Relaxed structures: R-3m NaYS2(0001) on Pbam Pb3O4(110)

6 cells of NaYS2(0001) on 2 of Pb3O4(110), with [1-100] along [001]; the film is strained by +1.1% and +0.3% in the plane and −0.5% along its normal. The learned potential PET-MAD placed the film on the substrate, for up to three pairs of terminations. DFT then relaxed up to 6 Å on each side of the interface, with the rest of the substrate held and the rest of the film rigid, and the same atoms of each slab alone.

The interface (18 Na, 64 O, 48 Pb, 36 S and 18 Y atoms), relaxed in r2SCAN+rVV10:
184
Lattice="6.878 0 0 0 12.0012 0 0 0 56" pbc="T T F"
O 3.436 10.559 7.514
O 6.875 10.559 7.514
Pb 1.721 3.037 7.65
Pb 5.16 3.037 7.65
Pb 1.718 9.082 7.731
Pb 5.157 9.082 7.731
O 1.721 5.42 8.008
O 5.16 5.42 8.008
O 1.72 1.005 8.979
O 5.159 1.005 8.979
O 0.003 3.388 9.107
O 3.442 3.388 9.107
Pb 0.001 5.602 9.347
Pb 3.44 5.602 9.347
Pb 3.438 11.629 9.339
Pb 6.877 11.629 9.339
O 0 7.763 9.619
O 3.439 7.763 9.619
O 1.717 10.24 9.765
O 5.156 10.24 9.765
O 1.72 5.706 10.799
O 5.159 5.706 10.799
Pb 1.72 2.165 11.128
Pb 5.159 2.165 11.128
Pb 1.719 8.104 11.174
Pb 5.158 8.104 11.174
O 0.001 0.591 11.274
O 3.44 0.591 11.274
O 0 6.723 13.073
O 3.439 6.723 13.073
Pb 1.72 11.207 13.191
Pb 5.159 11.207 13.191
Pb 1.72 5.146 13.278
Pb 5.159 5.146 13.278
O 1.72 1.618 13.572
O 5.159 1.618 13.572
O 1.72 9.086 14.583
O 5.159 9.086 14.583
O 0 11.577 14.738
O 3.439 11.577 14.738
Pb 0 1.723 14.99
Pb 3.439 1.723 14.99
Pb 0 7.724 14.99
Pb 3.439 7.724 14.99
O 0 3.872 15.243
O 3.439 3.872 15.243
O 1.72 6.362 15.397
O 5.159 6.362 15.397
O 1.72 1.829 16.408
O 5.159 1.829 16.408
Pb 1.72 10.302 16.702
Pb 5.159 10.302 16.702
Pb 1.72 4.242 16.789
Pb 5.159 4.242 16.789
O 0 8.726 16.907
O 3.439 8.726 16.907
O 0 2.861 18.68
O 3.439 2.861 18.68
Pb 1.72 7.345 18.798
Pb 5.159 7.345 18.798
Pb 1.72 1.284 18.885
Pb 5.159 1.284 18.885
O 1.72 9.757 19.179
O 5.159 9.757 19.179
O 1.72 5.224 20.19
O 5.159 5.224 20.19
O 0 7.715 20.344
O 3.439 7.715 20.344
Pb 0 3.862 20.597
Pb 3.439 3.862 20.597
Pb 0 9.863 20.597
Pb 3.439 9.863 20.597
O 0 0.009 20.849
O 3.439 0.009 20.849
O 1.72 2.5 21.003
O 5.159 2.5 21.003
O 1.72 9.968 22.014
O 5.159 9.968 22.014
Pb 1.72 6.44 22.308
Pb 5.159 6.44 22.308
Pb 1.72 0.38 22.395
Pb 5.159 0.38 22.395
O 0 4.864 22.514
O 3.439 4.864 22.514
Pb 1.7 3.591 24.14
O 0.028 10.977 24.337
O 3.459 10.951 24.364
Pb 5.156 3.341 24.514
Pb 1.747 9.456 24.469
O 1.683 5.892 24.723
Pb 5.183 9.401 24.696
O 5.161 5.901 24.788
O 5.176 1.274 25.587
O 1.783 1.361 25.718
O 0.071 3.803 25.928
O 3.351 3.826 25.884
Pb 3.411 5.991 26.14
Pb 0.009 0.042 26.191
Pb 3.503 0.028 26.244
Pb 6.853 5.962 26.213
O 3.424 8.125 26.506
O 6.805 8.099 26.627
O 1.744 10.665 26.682
O 5.189 10.661 26.77
Pb 1.767 2.838 27.425
O 1.712 5.988 27.532
O 5.097 5.949 27.583
O 0.019 1.01 28.049
Pb 1.697 8.664 27.977
O 3.573 1.053 28.12
Pb 5.073 8.128 28.199
Pb 5.245 2.516 28.61
Na 5.231 11.328 29.183
Na 1.766 0.605 29.461
Na 1.948 5.21 29.571
S 3.049 3.069 30.982
S 6.513 5.102 30.997
S 3.095 7.145 31
S 6.513 9.189 31
S 6.421 1.146 31.062
S 3.084 11.073 31.092
Y 0.744 3.153 32.528
Y 4.234 5.127 32.467
Y 0.767 7.134 32.456
Y 4.222 9.094 32.519
Y 4.169 1.11 32.58
Y 0.762 11.081 32.566
S 1.875 1.128 34.038
S 5.334 3.131 34.03
S 1.927 5.133 33.989
S 5.369 7.103 34.006
S 1.907 9.101 34.033
S 5.345 11.112 34.056
Na 6.49 1.117 35.789
Na 3.051 3.117 35.789
Na 6.49 5.117 35.789
Na 3.051 7.117 35.789
Na 6.49 9.118 35.789
Na 3.051 11.118 35.789
S 4.2 1.117 37.547
S 0.761 3.117 37.547
S 4.2 5.117 37.547
S 0.761 7.117 37.547
S 4.2 9.117 37.547
S 0.761 11.118 37.547
Y 1.906 1.117 39.051
Y 5.345 3.117 39.051
Y 1.906 5.117 39.051
Y 5.345 7.117 39.051
Y 1.906 9.118 39.051
Y 5.345 11.118 39.051
S 6.488 1.116 40.556
S 3.049 3.116 40.556
S 6.488 5.117 40.556
S 3.049 7.117 40.556
S 6.488 9.117 40.556
S 3.049 11.117 40.556
Na 4.198 1.117 42.314
Na 0.759 3.117 42.314
Na 4.198 5.117 42.314
Na 0.759 7.117 42.314
Na 4.198 9.118 42.314
Na 0.759 11.118 42.314
S 1.877 1.117 44.088
S 5.369 3.117 44.085
S 1.877 5.118 44.088
S 5.369 7.117 44.085
S 1.877 9.118 44.088
S 5.369 11.118 44.085
Y 6.461 1.113 45.619
Y 3.071 3.115 45.55
Y 6.461 5.113 45.619
Y 3.071 7.115 45.55
Y 6.461 9.114 45.619
Y 3.071 11.115 45.55
S 4.177 1.117 47.057
S 0.772 3.116 47.121
S 4.177 5.117 47.057
S 0.772 7.116 47.121
S 4.177 9.117 47.057
S 0.772 11.116 47.121
Na 1.923 1.115 48.461
Na 1.923 5.115 48.461
Na 1.923 9.116 48.461

The strained slab of R-3m NaYS2(0001) alone (18 Na, 36 S and 18 Y atoms), relaxed in r2SCAN+rVV10:
72
Lattice="6.878 0 0 0 12.0012 0 0 0 32" pbc="T T F"
Na 1.898 1.088 6.594
Na 1.898 5.088 6.594
Na 1.898 9.088 6.594
S 3.052 3.087 7.934
S 3.051 7.088 7.933
S 3.051 11.089 7.933
S 6.524 1.089 7.996
S 6.525 5.088 7.997
S 6.524 9.09 7.996
Y 4.24 1.086 9.433
Y 4.241 5.085 9.433
Y 4.24 9.086 9.433
Y 0.754 3.086 9.504
Y 0.754 7.086 9.504
Y 0.754 11.087 9.504
S 1.946 1.087 10.967
S 5.332 3.087 10.967
S 1.946 5.088 10.967
S 5.332 7.087 10.966
S 1.946 9.088 10.966
S 5.332 11.088 10.966
Na 6.503 1.089 12.734
Na 3.064 3.089 12.734
Na 6.503 5.089 12.734
Na 3.064 7.089 12.734
Na 6.503 9.089 12.734
Na 3.064 11.089 12.734
S 4.213 1.088 14.492
S 0.774 3.088 14.492
S 4.213 5.089 14.492
S 0.774 7.089 14.492
S 4.213 9.089 14.492
S 0.774 11.089 14.492
Y 1.919 1.088 15.996
Y 5.358 3.089 15.996
Y 1.919 5.089 15.996
Y 5.358 7.089 15.996
Y 1.919 9.089 15.996
Y 5.358 11.089 15.996
S 6.501 1.088 17.501
S 3.062 3.088 17.501
S 6.501 5.088 17.501
S 3.062 7.088 17.501
S 6.501 9.089 17.501
S 3.062 11.089 17.501
Na 4.211 1.089 19.259
Na 0.772 3.089 19.259
Na 4.211 5.089 19.259
Na 0.772 7.089 19.259
Na 4.211 9.089 19.259
Na 0.772 11.089 19.259
S 1.89 1.089 21.032
S 5.382 3.088 21.03
S 1.89 5.089 21.032
S 5.382 7.089 21.03
S 1.89 9.09 21.032
S 5.382 11.089 21.03
Y 3.084 3.086 22.495
Y 3.084 7.087 22.495
Y 3.084 11.087 22.495
Y 6.474 1.085 22.564
Y 6.474 5.085 22.564
Y 6.474 9.085 22.564
S 4.19 1.088 24.002
S 4.19 5.088 24.002
S 4.19 9.089 24.002
S 0.785 3.087 24.066
S 0.785 7.088 24.066
S 0.785 11.088 24.066
Na 1.936 1.087 25.406
Na 1.936 5.087 25.406
Na 1.936 9.088 25.406
